Relaxed structures from a DFT study of the reaction Ge2H6(g) → GeH3* + GeH3* (dissociative adsorption; the two halves go to facing atoms of two dimer rows) at whichever two nearby dimer atoms give the lowest path (bare Ge and bare Ge) on clean Ge(001)-2×1, strained by −3.0% in its plane

They can include metastable forms and reference structures, such as a clean host or a free molecule. Learned potentials proposed many of the starting structures, and made any amorphous part.

A slab (Ge112H32), relaxed in r2SCAN+rVV10 with the first 64 atoms held:
144
Lattice="15.5209 0 0 0 15.5209 0 0 0 27.5" pbc="T T F"
H 1.94 0.792 6
H 5.82 0.792 6
H 9.701 0.792 6
H 13.581 0.792 6
H 1.94 3.088 6
H 5.82 3.088 6
H 9.701 3.088 6
H 13.581 3.088 6
H 1.94 4.672 6
H 5.82 4.672 6
H 9.701 4.672 6
H 13.581 4.672 6
H 1.94 6.968 6
H 5.82 6.968 6
H 9.701 6.968 6
H 13.581 6.968 6
H 1.94 8.552 6
H 5.82 8.552 6
H 9.701 8.552 6
H 13.581 8.552 6
H 1.94 10.849 6
H 5.82 10.849 6
H 9.701 10.849 6
H 13.581 10.849 6
H 1.94 12.433 6
H 5.82 12.433 6
H 9.701 12.433 6
H 13.581 12.433 6
H 1.94 14.729 6
H 5.82 14.729 6
H 9.701 14.729 6
H 13.581 14.729 6
Ge 1.94 1.94 7.026
Ge 5.82 1.94 7.026
Ge 9.701 1.94 7.026
Ge 13.581 1.94 7.026
Ge 1.94 5.82 7.026
Ge 5.82 5.82 7.026
Ge 9.701 5.82 7.026
Ge 13.581 5.82 7.026
Ge 1.94 9.701 7.026
Ge 5.82 9.701 7.026
Ge 9.701 9.701 7.026
Ge 13.581 9.701 7.026
Ge 1.94 13.581 7.026
Ge 5.82 13.581 7.026
Ge 9.701 13.581 7.026
Ge 13.581 13.581 7.026
Ge 0 1.94 8.47
Ge 3.88 1.94 8.47
Ge 7.76 1.94 8.47
Ge 11.641 1.94 8.47
Ge 0 5.82 8.47
Ge 3.88 5.82 8.47
Ge 7.76 5.82 8.47
Ge 11.641 5.82 8.47
Ge 0 9.701 8.47
Ge 3.88 9.701 8.47
Ge 7.76 9.701 8.47
Ge 11.641 9.701 8.47
Ge 0 13.581 8.47
Ge 3.88 13.581 8.47
Ge 7.76 13.581 8.47
Ge 11.641 13.581 8.47
Ge 3.94 0 9.914
Ge 7.748 0 9.906
Ge 11.7 0 9.914
Ge 15.508 0 9.906
Ge 3.893 3.88 9.906
Ge 7.701 3.88 9.914
Ge 11.653 3.879 9.907
Ge 15.462 3.881 9.914
Ge 3.939 7.76 9.914
Ge 7.747 7.761 9.906
Ge 11.7 7.76 9.914
Ge 15.508 7.761 9.906
Ge 3.893 11.641 9.906
Ge 7.702 11.641 9.915
Ge 11.654 11.64 9.906
Ge 15.462 11.641 9.915
Ge 1.962 0.002 11.273
Ge 1.918 3.881 11.273
Ge 9.678 3.876 11.274
Ge 1.962 7.763 11.274
Ge 9.722 7.759 11.273
Ge 1.918 11.641 11.274
Ge 9.679 11.637 11.273
Ge 9.723 15.519 11.273
Ge 5.854 0 11.435
Ge 13.614 0 11.434
Ge 5.787 3.881 11.435
Ge 13.548 3.881 11.435
Ge 5.854 7.761 11.435
Ge 13.614 7.761 11.435
Ge 5.788 11.642 11.435
Ge 13.548 11.641 11.435
Ge 1.94 1.941 12.698
Ge 9.701 1.936 12.701
Ge 1.94 5.821 12.696
Ge 9.702 5.818 12.695
Ge 1.941 9.702 12.7
Ge 9.701 9.698 12.699
Ge 1.941 13.582 12.697
Ge 9.702 13.577 12.695
Ge 5.82 1.941 12.919
Ge 13.581 1.94 12.918
Ge 5.821 5.821 12.92
Ge 13.581 5.821 12.92
Ge 5.821 9.701 12.918
Ge 13.581 9.7 12.919
Ge 5.821 13.582 12.92
Ge 13.581 13.581 12.92
Ge 3.813 1.803 14.303
Ge 11.575 1.804 14.305
Ge 0.068 2.076 14.303
Ge 7.826 2.082 14.307
Ge 0.069 5.679 14.303
Ge 7.831 5.684 14.301
Ge 3.812 5.961 14.302
Ge 11.572 5.962 14.302
Ge 3.814 9.564 14.304
Ge 11.574 9.566 14.304
Ge 0.068 9.837 14.304
Ge 7.827 9.844 14.305
Ge 0.069 13.439 14.304
Ge 7.832 13.445 14.3
Ge 3.812 13.721 14.303
Ge 11.573 13.722 14.302
Ge 8.739 0.004 15.119
Ge 2.902 3.882 15.119
Ge 10.665 3.883 15.121
Ge 0.978 7.758 15.119
Ge 8.738 7.764 15.118
Ge 2.904 11.642 15.122
Ge 10.664 11.644 15.121
Ge 0.978 15.518 15.119
Ge 3.346 0.001 15.973
Ge 11.107 0.002 15.974
Ge 0.534 3.878 15.973
Ge 8.297 3.885 15.974
Ge 3.346 7.762 15.973
Ge 11.107 7.763 15.973
Ge 0.536 11.638 15.975
Ge 8.296 11.646 15.974

A slab (Ge114H38), relaxed in r2SCAN+rVV10 with the first 64 atoms held:
152
Lattice="15.5209 0 0 0 15.5209 0 0 0 27.5" pbc="T T F"
H 1.94 0.792 6
H 5.82 0.792 6
H 9.701 0.792 6
H 13.581 0.792 6
H 1.94 3.088 6
H 5.82 3.088 6
H 9.701 3.088 6
H 13.581 3.088 6
H 1.94 4.672 6
H 5.82 4.672 6
H 9.701 4.672 6
H 13.581 4.672 6
H 1.94 6.968 6
H 5.82 6.968 6
H 9.701 6.968 6
H 13.581 6.968 6
H 1.94 8.552 6
H 5.82 8.552 6
H 9.701 8.552 6
H 13.581 8.552 6
H 1.94 10.849 6
H 5.82 10.849 6
H 9.701 10.849 6
H 13.581 10.849 6
H 1.94 12.433 6
H 5.82 12.433 6
H 9.701 12.433 6
H 13.581 12.433 6
H 1.94 14.729 6
H 5.82 14.729 6
H 9.701 14.729 6
H 13.581 14.729 6
Ge 1.94 1.94 7.026
Ge 5.82 1.94 7.026
Ge 9.701 1.94 7.026
Ge 13.581 1.94 7.026
Ge 1.94 5.82 7.026
Ge 5.82 5.82 7.026
Ge 9.701 5.82 7.026
Ge 13.581 5.82 7.026
Ge 1.94 9.701 7.026
Ge 5.82 9.701 7.026
Ge 9.701 9.701 7.026
Ge 13.581 9.701 7.026
Ge 1.94 13.581 7.026
Ge 5.82 13.581 7.026
Ge 9.701 13.581 7.026
Ge 13.581 13.581 7.026
Ge 0 1.94 8.47
Ge 3.88 1.94 8.47
Ge 7.76 1.94 8.47
Ge 11.641 1.94 8.47
Ge 0 5.82 8.47
Ge 3.88 5.82 8.47
Ge 7.76 5.82 8.47
Ge 11.641 5.82 8.47
Ge 0 9.701 8.47
Ge 3.88 9.701 8.47
Ge 7.76 9.701 8.47
Ge 11.641 9.701 8.47
Ge 0 13.581 8.47
Ge 3.88 13.581 8.47
Ge 7.76 13.581 8.47
Ge 11.641 13.581 8.47
Ge 3.937 -0.001 9.917
Ge 7.745 0 9.908
Ge 11.699 0 9.914
Ge 15.509 0.002 9.904
Ge 3.892 3.88 9.907
Ge 7.7 3.881 9.916
Ge 11.653 3.88 9.907
Ge 15.463 3.881 9.916
Ge 3.936 7.761 9.916
Ge 7.745 7.761 9.906
Ge 11.7 7.759 9.912
Ge 15.507 7.758 9.902
Ge 3.894 11.641 9.906
Ge 7.703 11.641 9.915
Ge 11.657 11.641 9.904
Ge 15.466 11.641 9.913
Ge 9.722 0.001 11.273
Ge 1.919 3.878 11.278
Ge 9.677 3.88 11.275
Ge 1.956 7.76 11.273
Ge 9.723 7.76 11.27
Ge 1.92 11.64 11.273
Ge 9.683 11.643 11.269
Ge 1.957 15.519 11.276
Ge 13.616 0.002 11.431
Ge 5.785 3.881 11.437
Ge 13.548 3.88 11.436
Ge 5.852 7.763 11.437
Ge 13.615 7.757 11.429
Ge 5.789 11.642 11.435
Ge 13.551 11.642 11.43
Ge 5.851 15.517 11.439
Ge 1.941 1.937 12.703
Ge 9.7 1.94 12.701
Ge 1.941 5.821 12.699
Ge 9.7 5.823 12.699
Ge 1.947 9.697 12.691
Ge 9.714 9.702 12.69
Ge 1.95 13.581 12.694
Ge 9.707 13.581 12.697
Ge 5.818 1.939 12.921
Ge 13.585 1.939 12.919
Ge 5.818 5.822 12.922
Ge 13.582 5.82 12.92
Ge 5.821 9.704 12.921
Ge 13.596 9.697 12.907
Ge 5.818 13.576 12.929
Ge 13.597 13.584 12.912
Ge 3.814 1.8 14.311
Ge 11.576 1.806 14.303
Ge 0.07 2.073 14.31
Ge 7.825 2.079 14.306
Ge 0.069 5.68 14.305
Ge 7.826 5.684 14.305
Ge 3.811 5.96 14.31
Ge 11.573 5.962 14.304
Ge 3.798 9.567 14.282
Ge 11.591 9.555 14.292
Ge 7.842 9.842 14.286
Ge 0.076 9.85 14.296
Ge 0.08 13.428 14.298
Ge 7.835 13.445 14.302
Ge 3.797 13.71 14.294
Ge 11.589 13.732 14.292
Ge 8.741 0.003 15.122
Ge 2.902 3.879 15.126
Ge 10.663 3.883 15.121
Ge 0.971 7.765 15.11
Ge 8.738 7.764 15.122
Ge 10.707 11.643 15.1
Ge 0.981 15.511 15.118
Ge 2.95 11.634 15.232
Ge 8.346 11.637 15.944
Ge 11.111 0.002 15.971
Ge 0.533 3.879 15.975
Ge 8.294 3.882 15.973
Ge 3.337 7.777 15.959
Ge 11.11 7.766 15.973
Ge 0.508 11.637 15.991
Ge 3.348 15.508 15.968
H 6.382 9.045 17.004
H 3.647 11.453 16.991
H 5.646 12.877 17.274
Ge 4.862 11.771 17.967
Ge 6.037 9.703 18.334
H 7.311 10.012 19.111
H 5.136 8.788 19.15
H 4.161 12.313 19.21

A slab (Ge114H38), relaxed in r2SCAN+rVV10 with the first 64 atoms held:
152
Lattice="15.5209 0 0 0 15.5209 0 0 0 27.5" pbc="T T F"
H 1.94 0.792 6
H 5.82 0.792 6
H 9.701 0.792 6
H 13.581 0.792 6
H 1.94 3.088 6
H 5.82 3.088 6
H 9.701 3.088 6
H 13.581 3.088 6
H 1.94 4.672 6
H 5.82 4.672 6
H 9.701 4.672 6
H 13.581 4.672 6
H 1.94 6.968 6
H 5.82 6.968 6
H 9.701 6.968 6
H 13.581 6.968 6
H 1.94 8.552 6
H 5.82 8.552 6
H 9.701 8.552 6
H 13.581 8.552 6
H 1.94 10.849 6
H 5.82 10.849 6
H 9.701 10.849 6
H 13.581 10.849 6
H 1.94 12.433 6
H 5.82 12.433 6
H 9.701 12.433 6
H 13.581 12.433 6
H 1.94 14.729 6
H 5.82 14.729 6
H 9.701 14.729 6
H 13.581 14.729 6
Ge 1.94 1.94 7.026
Ge 5.82 1.94 7.026
Ge 9.701 1.94 7.026
Ge 13.581 1.94 7.026
Ge 1.94 5.82 7.026
Ge 5.82 5.82 7.026
Ge 9.701 5.82 7.026
Ge 13.581 5.82 7.026
Ge 1.94 9.701 7.026
Ge 5.82 9.701 7.026
Ge 9.701 9.701 7.026
Ge 13.581 9.701 7.026
Ge 1.94 13.581 7.026
Ge 5.82 13.581 7.026
Ge 9.701 13.581 7.026
Ge 13.581 13.581 7.026
Ge 0 1.94 8.47
Ge 3.88 1.94 8.47
Ge 7.76 1.94 8.47
Ge 11.641 1.94 8.47
Ge 0 5.82 8.47
Ge 3.88 5.82 8.47
Ge 7.76 5.82 8.47
Ge 11.641 5.82 8.47
Ge 0 9.701 8.47
Ge 3.88 9.701 8.47
Ge 7.76 9.701 8.47
Ge 11.641 9.701 8.47
Ge 0 13.581 8.47
Ge 3.88 13.581 8.47
Ge 7.76 13.581 8.47
Ge 11.641 13.581 8.47
Ge 3.937 -0.001 9.916
Ge 7.746 0 9.907
Ge 11.7 0.001 9.914
Ge 15.508 0.003 9.903
Ge 3.892 3.88 9.907
Ge 7.701 3.88 9.915
Ge 11.655 3.88 9.908
Ge 15.464 3.88 9.916
Ge 3.936 7.761 9.917
Ge 7.744 7.761 9.907
Ge 11.699 7.76 9.914
Ge 15.507 7.759 9.903
Ge 3.894 11.64 9.906
Ge 7.703 11.641 9.914
Ge 11.657 11.64 9.905
Ge 15.466 11.641 9.913
Ge 1.956 0.002 11.273
Ge 9.723 0.002 11.271
Ge 1.92 3.88 11.279
Ge 9.679 3.876 11.275
Ge 1.955 7.763 11.274
Ge 9.721 7.759 11.271
Ge 1.92 11.64 11.273
Ge 9.682 11.637 11.27
Ge 13.616 0.003 11.43
Ge 5.787 3.881 11.436
Ge 13.55 3.881 11.437
Ge 5.851 7.764 11.439
Ge 13.616 7.758 11.431
Ge 5.79 11.639 11.433
Ge 13.552 11.641 11.431
Ge 5.852 15.519 11.436
Ge 1.943 1.939 12.704
Ge 9.701 1.937 12.703
Ge 1.942 5.824 12.699
Ge 9.701 5.819 12.695
Ge 1.948 9.699 12.694
Ge 9.705 9.698 12.697
Ge 1.948 13.584 12.688
Ge 9.711 13.579 12.689
Ge 5.821 1.939 12.92
Ge 13.583 1.94 12.92
Ge 5.819 5.821 12.921
Ge 13.586 5.821 12.922
Ge 5.818 9.705 12.926
Ge 13.598 9.698 12.911
Ge 5.823 13.577 12.92
Ge 13.597 13.584 12.911
Ge 3.817 1.804 14.311
Ge 11.575 1.802 14.307
Ge 0.069 2.077 14.308
Ge 7.826 2.074 14.308
Ge 0.074 5.686 14.309
Ge 7.829 5.679 14.301
Ge 3.813 5.964 14.308
Ge 11.574 5.959 14.3
Ge 3.796 9.573 14.289
Ge 11.589 9.554 14.29
Ge 0.079 9.85 14.301
Ge 7.832 9.833 14.303
Ge 0.08 13.43 14.297
Ge 7.842 13.44 14.288
Ge 3.799 13.715 14.278
Ge 11.589 13.734 14.291
Ge 2.905 3.883 15.126
Ge 10.664 3.881 15.121
Ge 0.985 7.768 15.118
Ge 8.739 7.756 15.119
Ge 10.706 11.644 15.092
Ge 0.977 15.514 15.113
Ge 8.736 15.517 15.127
Ge 2.953 11.648 15.231
Ge 8.351 11.642 15.941
Ge 0.537 3.881 15.975
Ge 8.295 3.88 15.973
Ge 3.352 7.777 15.967
Ge 11.107 7.762 15.968
Ge 0.516 11.643 15.992
Ge 3.345 15.505 15.957
Ge 11.107 15.519 15.976
H 3.635 11.811 16.991
H 6.39 14.225 17.036
H 5.66 10.403 17.15
Ge 4.884 11.462 17.916
Ge 6.034 13.533 18.345
H 7.295 13.225 19.143
H 4.228 10.854 19.153
H 5.106 14.42 19.163

A slab (Ge114H38), relaxed in r2SCAN+rVV10 with the first 64 atoms held:
152
Lattice="15.5209 0 0 0 15.5209 0 0 0 27.5" pbc="T T F"
H 1.94 0.792 6
H 5.82 0.792 6
H 9.701 0.792 6
H 13.581 0.792 6
H 1.94 3.088 6
H 5.82 3.088 6
H 9.701 3.088 6
H 13.581 3.088 6
H 1.94 4.672 6
H 5.82 4.672 6
H 9.701 4.672 6
H 13.581 4.672 6
H 1.94 6.968 6
H 5.82 6.968 6
H 9.701 6.968 6
H 13.581 6.968 6
H 1.94 8.552 6
H 5.82 8.552 6
H 9.701 8.552 6
H 13.581 8.552 6
H 1.94 10.849 6
H 5.82 10.849 6
H 9.701 10.849 6
H 13.581 10.849 6
H 1.94 12.433 6
H 5.82 12.433 6
H 9.701 12.433 6
H 13.581 12.433 6
H 1.94 14.729 6
H 5.82 14.729 6
H 9.701 14.729 6
H 13.581 14.729 6
Ge 1.94 1.94 7.026
Ge 5.82 1.94 7.026
Ge 9.701 1.94 7.026
Ge 13.581 1.94 7.026
Ge 1.94 5.82 7.026
Ge 5.82 5.82 7.026
Ge 9.701 5.82 7.026
Ge 13.581 5.82 7.026
Ge 1.94 9.701 7.026
Ge 5.82 9.701 7.026
Ge 9.701 9.701 7.026
Ge 13.581 9.701 7.026
Ge 1.94 13.581 7.026
Ge 5.82 13.581 7.026
Ge 9.701 13.581 7.026
Ge 13.581 13.581 7.026
Ge 0 1.94 8.47
Ge 3.88 1.94 8.47
Ge 7.76 1.94 8.47
Ge 11.641 1.94 8.47
Ge 0 5.82 8.47
Ge 3.88 5.82 8.47
Ge 7.76 5.82 8.47
Ge 11.641 5.82 8.47
Ge 0 9.701 8.47
Ge 3.88 9.701 8.47
Ge 7.76 9.701 8.47
Ge 11.641 9.701 8.47
Ge 0 13.581 8.47
Ge 3.88 13.581 8.47
Ge 7.76 13.581 8.47
Ge 11.641 13.581 8.47
Ge 3.938 0 9.914
Ge 7.747 0 9.907
Ge 11.698 0 9.915
Ge 15.505 0.001 9.906
Ge 3.893 3.88 9.906
Ge 7.704 3.881 9.916
Ge 11.655 3.878 9.904
Ge 15.461 3.88 9.915
Ge 3.938 7.76 9.914
Ge 7.748 7.762 9.906
Ge 11.698 7.76 9.913
Ge 15.506 7.761 9.907
Ge 3.895 11.64 9.906
Ge 7.706 11.64 9.916
Ge 11.659 11.642 9.903
Ge 15.463 11.64 9.916
Ge 1.96 0.002 11.272
Ge 9.721 0.004 11.276
Ge 1.917 3.88 11.273
Ge 9.683 3.88 11.273
Ge 1.961 7.762 11.273
Ge 9.723 7.764 11.273
Ge 1.92 11.639 11.274
Ge 9.688 11.641 11.27
Ge 5.851 0.001 11.433
Ge 13.611 -0.001 11.435
Ge 5.787 3.881 11.434
Ge 13.546 3.88 11.434
Ge 5.851 7.761 11.434
Ge 13.611 7.76 11.433
Ge 5.789 11.638 11.435
Ge 13.548 11.638 11.435
Ge 1.938 1.941 12.699
Ge 9.697 1.943 12.704
Ge 1.934 5.821 12.696
Ge 9.694 5.82 12.689
Ge 1.939 9.7 12.703
Ge 9.699 9.708 12.693
Ge 1.937 13.581 12.695
Ge 9.7 13.58 12.694
Ge 5.819 1.941 12.919
Ge 13.575 1.94 12.919
Ge 5.816 5.821 12.919
Ge 13.568 5.82 12.918
Ge 5.82 9.699 12.921
Ge 13.569 9.698 12.92
Ge 5.815 13.581 12.915
Ge 13.576 13.58 12.919
Ge 3.811 1.801 14.303
Ge 11.569 1.803 14.31
Ge 0.063 2.075 14.302
Ge 7.822 2.082 14.31
Ge 0.059 5.676 14.299
Ge 7.838 5.677 14.276
Ge 3.807 5.955 14.301
Ge 11.559 5.966 14.299
Ge 11.563 9.546 14.309
Ge 3.814 9.56 14.309
Ge 0.06 9.835 14.3
Ge 7.845 9.834 14.277
Ge 0.065 13.44 14.3
Ge 7.824 13.449 14.294
Ge 3.808 13.718 14.301
Ge 11.568 13.717 14.304
Ge 8.734 0.003 15.122
Ge 2.897 3.878 15.119
Ge 10.655 3.884 15.116
Ge 0.965 7.755 15.12
Ge 2.9 11.639 15.12
Ge 10.666 11.635 15.117
Ge 0.975 15.518 15.119
Ge 8.672 7.754 15.219
Ge 8.291 11.641 15.944
Ge 0.529 3.877 15.971
Ge 8.287 3.896 15.965
Ge 3.333 7.754 15.969
Ge 11.104 7.751 15.993
Ge 0.53 11.637 15.969
Ge 3.343 15.519 15.972
Ge 11.102 15.518 15.974
H 7.779 7.6 16.891
H 6.069 9.306 17.385
Ge 7.116 8.441 18.07
H 10.04 9.844 18.232
H 6.449 7.347 18.898
Ge 8.887 9.617 19.197
H 8.346 10.946 19.701
H 9.358 8.762 20.368

A slab (Ge114H40), relaxed in r2SCAN+rVV10 with the first 64 atoms held:
154
Lattice="15.5209 0 0 0 15.5209 0 0 0 27.5" pbc="T T F"
H 1.94 0.792 6
H 5.82 0.792 6
H 9.701 0.792 6
H 13.581 0.792 6
H 1.94 3.088 6
H 5.82 3.088 6
H 9.701 3.088 6
H 13.581 3.088 6
H 1.94 4.672 6
H 5.82 4.672 6
H 9.701 4.672 6
H 13.581 4.672 6
H 1.94 6.968 6
H 5.82 6.968 6
H 9.701 6.968 6
H 13.581 6.968 6
H 1.94 8.552 6
H 5.82 8.552 6
H 9.701 8.552 6
H 13.581 8.552 6
H 1.94 10.849 6
H 5.82 10.849 6
H 9.701 10.849 6
H 13.581 10.849 6
H 1.94 12.433 6
H 5.82 12.433 6
H 9.701 12.433 6
H 13.581 12.433 6
H 1.94 14.729 6
H 5.82 14.729 6
H 9.701 14.729 6
H 13.581 14.729 6
Ge 1.94 1.94 7.026
Ge 5.82 1.94 7.026
Ge 9.701 1.94 7.026
Ge 13.581 1.94 7.026
Ge 1.94 5.82 7.026
Ge 5.82 5.82 7.026
Ge 9.701 5.82 7.026
Ge 13.581 5.82 7.026
Ge 1.94 9.701 7.026
Ge 5.82 9.701 7.026
Ge 9.701 9.701 7.026
Ge 13.581 9.701 7.026
Ge 1.94 13.581 7.026
Ge 5.82 13.581 7.026
Ge 9.701 13.581 7.026
Ge 13.581 13.581 7.026
Ge 0 1.94 8.47
Ge 3.88 1.94 8.47
Ge 7.76 1.94 8.47
Ge 11.641 1.94 8.47
Ge 0 5.82 8.47
Ge 3.88 5.82 8.47
Ge 7.76 5.82 8.47
Ge 11.641 5.82 8.47
Ge 0 9.701 8.47
Ge 3.88 9.701 8.47
Ge 7.76 9.701 8.47
Ge 11.641 9.701 8.47
Ge 0 13.581 8.47
Ge 3.88 13.581 8.47
Ge 7.76 13.581 8.47
Ge 11.641 13.581 8.47
Ge 3.935 0 9.917
Ge 7.745 0 9.912
Ge 11.695 0 9.917
Ge 15.506 0.001 9.912
Ge 3.899 3.878 9.906
Ge 7.707 3.878 9.914
Ge 11.65 3.879 9.905
Ge 15.468 3.876 9.908
Ge 3.929 7.76 9.913
Ge 7.738 7.761 9.907
Ge 11.687 7.759 9.911
Ge 15.502 7.763 9.906
Ge 3.902 11.642 9.905
Ge 7.709 11.642 9.914
Ge 11.661 11.644 9.9
Ge 15.478 11.643 9.912
Ge 1.961 0.001 11.284
Ge 9.721 0.004 11.284
Ge 1.923 3.878 11.265
Ge 9.679 3.89 11.279
Ge 1.955 7.765 11.275
Ge 9.712 7.76 11.271
Ge 1.934 11.632 11.275
Ge 9.691 11.642 11.266
Ge 5.846 -0.001 11.442
Ge 13.607 0 11.441
Ge 5.794 3.884 11.437
Ge 13.551 3.875 11.42
Ge 5.838 7.759 11.436
Ge 13.598 7.761 11.428
Ge 5.794 11.637 11.436
Ge 13.557 11.647 11.42
Ge 1.931 1.947 12.706
Ge 9.692 1.949 12.706
Ge 1.883 5.812 12.667
Ge 9.645 5.824 12.692
Ge 1.913 9.704 12.696
Ge 9.67 9.708 12.671
Ge 1.932 13.574 12.698
Ge 9.694 13.576 12.699
Ge 5.811 1.944 12.925
Ge 13.571 1.945 12.92
Ge 5.844 5.82 12.928
Ge 13.601 5.809 12.899
Ge 5.849 9.699 12.925
Ge 13.61 9.713 12.898
Ge 5.813 13.576 12.925
Ge 13.575 13.576 12.921
Ge 3.778 5.844 14.221
Ge 11.562 5.839 14.226
Ge 11.572 9.68 14.226
Ge 3.806 1.79 14.318
Ge 11.566 1.796 14.315
Ge 0.054 2.078 14.312
Ge 7.818 2.081 14.314
Ge 0.078 5.711 14.289
Ge 7.846 5.731 14.335
Ge 3.812 9.655 14.276
Ge 0.087 9.808 14.292
Ge 7.87 9.8 14.293
Ge 0.061 13.441 14.306
Ge 7.823 13.445 14.306
Ge 3.8 13.714 14.308
Ge 11.565 13.725 14.31
Ge 0.97 0 15.121
Ge 8.734 0.002 15.125
Ge 2.835 3.832 15.151
Ge 10.603 3.837 15.159
Ge 2.839 11.673 15.163
Ge 10.606 11.683 15.154
Ge 0.586 7.759 15.479
Ge 8.389 7.779 15.546
Ge 10.87 7.76 15.525
Ge 3.068 7.734 15.573
Ge 0.464 3.9 15.972
Ge 8.235 3.893 15.985
Ge 0.466 11.622 15.973
Ge 8.236 11.624 15.967
Ge 3.338 15.511 15.978
Ge 11.103 15.519 15.978
H 0.087 7.756 16.937
H 11.496 7.763 16.928
H 5.073 6.612 17.91
Ge 3.795 7.443 17.858
Ge 7.88 8.038 17.902
H 6.634 8.896 18.095
H 2.685 6.672 18.57
H 7.678 6.694 18.594
H 4.015 8.774 18.567
H 9.061 8.756 18.553

A slab (Ge114H38), relaxed in r2SCAN+rVV10 with the first 64 atoms held:
152
Lattice="15.5209 0 0 0 15.5209 0 0 0 27.5" pbc="T T F"
H 1.94 0.792 6
H 5.82 0.792 6
H 9.701 0.792 6
H 13.581 0.792 6
H 1.94 3.088 6
H 5.82 3.088 6
H 9.701 3.088 6
H 13.581 3.088 6
H 1.94 4.672 6
H 5.82 4.672 6
H 9.701 4.672 6
H 13.581 4.672 6
H 1.94 6.968 6
H 5.82 6.968 6
H 9.701 6.968 6
H 13.581 6.968 6
H 1.94 8.552 6
H 5.82 8.552 6
H 9.701 8.552 6
H 13.581 8.552 6
H 1.94 10.849 6
H 5.82 10.849 6
H 9.701 10.849 6
H 13.581 10.849 6
H 1.94 12.433 6
H 5.82 12.433 6
H 9.701 12.433 6
H 13.581 12.433 6
H 1.94 14.729 6
H 5.82 14.729 6
H 9.701 14.729 6
H 13.581 14.729 6
Ge 1.94 1.94 7.026
Ge 5.82 1.94 7.026
Ge 9.701 1.94 7.026
Ge 13.581 1.94 7.026
Ge 1.94 5.82 7.026
Ge 5.82 5.82 7.026
Ge 9.701 5.82 7.026
Ge 13.581 5.82 7.026
Ge 1.94 9.701 7.026
Ge 5.82 9.701 7.026
Ge 9.701 9.701 7.026
Ge 13.581 9.701 7.026
Ge 1.94 13.581 7.026
Ge 5.82 13.581 7.026
Ge 9.701 13.581 7.026
Ge 13.581 13.581 7.026
Ge 0 1.94 8.47
Ge 3.88 1.94 8.47
Ge 7.76 1.94 8.47
Ge 11.641 1.94 8.47
Ge 0 5.82 8.47
Ge 3.88 5.82 8.47
Ge 7.76 5.82 8.47
Ge 11.641 5.82 8.47
Ge 0 9.701 8.47
Ge 3.88 9.701 8.47
Ge 7.76 9.701 8.47
Ge 11.641 9.701 8.47
Ge 0 13.581 8.47
Ge 3.88 13.581 8.47
Ge 7.76 13.581 8.47
Ge 11.641 13.581 8.47
Ge 3.935 0 9.915
Ge 7.742 0.001 9.91
Ge 11.693 0 9.915
Ge 15.503 0.001 9.909
Ge 3.898 3.879 9.905
Ge 7.707 3.879 9.914
Ge 11.647 3.88 9.906
Ge 15.468 3.876 9.908
Ge 3.93 7.76 9.916
Ge 7.741 7.761 9.912
Ge 11.688 7.759 9.913
Ge 15.504 7.763 9.908
Ge 3.901 11.641 9.904
Ge 7.709 11.642 9.914
Ge 11.659 11.643 9.9
Ge 15.479 11.641 9.914
Ge 1.958 -0.001 11.276
Ge 9.717 0.005 11.279
Ge 1.921 3.875 11.268
Ge 9.679 3.893 11.284
Ge 1.956 7.765 11.28
Ge 9.717 7.76 11.28
Ge 1.934 11.629 11.28
Ge 9.691 11.641 11.27
Ge 5.844 -0.001 11.441
Ge 13.604 0 11.436
Ge 5.793 3.88 11.434
Ge 13.55 3.87 11.417
Ge 5.839 7.759 11.441
Ge 13.601 7.761 11.429
Ge 5.793 11.64 11.433
Ge 13.556 11.652 11.417
Ge 1.932 1.941 12.701
Ge 9.69 1.947 12.702
Ge 1.888 5.813 12.675
Ge 9.634 5.83 12.71
Ge 1.927 9.697 12.712
Ge 9.663 9.706 12.685
Ge 1.933 13.576 12.692
Ge 9.693 13.58 12.695
Ge 5.81 1.943 12.924
Ge 13.569 1.942 12.918
Ge 5.843 5.814 12.927
Ge 13.602 5.805 12.895
Ge 5.847 9.705 12.925
Ge 13.612 9.717 12.895
Ge 5.811 13.576 12.924
Ge 13.573 13.58 12.918
Ge 3.784 5.843 14.228
Ge 11.575 5.845 14.235
Ge 11.586 9.672 14.238
Ge 3.803 1.787 14.315
Ge 11.564 1.792 14.309
Ge 0.055 2.076 14.304
Ge 7.817 2.082 14.311
Ge 0.07 5.707 14.295
Ge 7.831 5.725 14.349
Ge 3.826 9.652 14.298
Ge 0.08 9.816 14.298
Ge 7.859 9.809 14.301
Ge 0.062 13.448 14.296
Ge 7.822 13.445 14.304
Ge 3.797 13.715 14.304
Ge 11.563 13.727 14.303
Ge 0.973 0.002 15.121
Ge 8.734 0.003 15.121
Ge 2.834 3.831 15.146
Ge 10.607 3.839 15.146
Ge 10.611 11.68 15.141
Ge 2.839 11.673 15.161
Ge 0.561 7.761 15.507
Ge 10.868 7.758 15.546
Ge 3.056 7.73 15.579
Ge 8.36 7.782 15.551
Ge 0.465 3.891 15.966
Ge 8.242 3.885 15.991
Ge 0.466 11.636 15.966
Ge 8.244 11.632 15.971
Ge 3.339 15.509 15.98
Ge 11.102 15.519 15.976
H 5.17 6.6 17.794
Ge 3.853 7.369 17.831
Ge 7.9 8.046 17.919
H 6.658 8.899 18.152
H 2.808 6.5 18.528
H 9.099 8.765 18.536
H 7.727 6.697 18.61
H 4.031 8.665 18.614
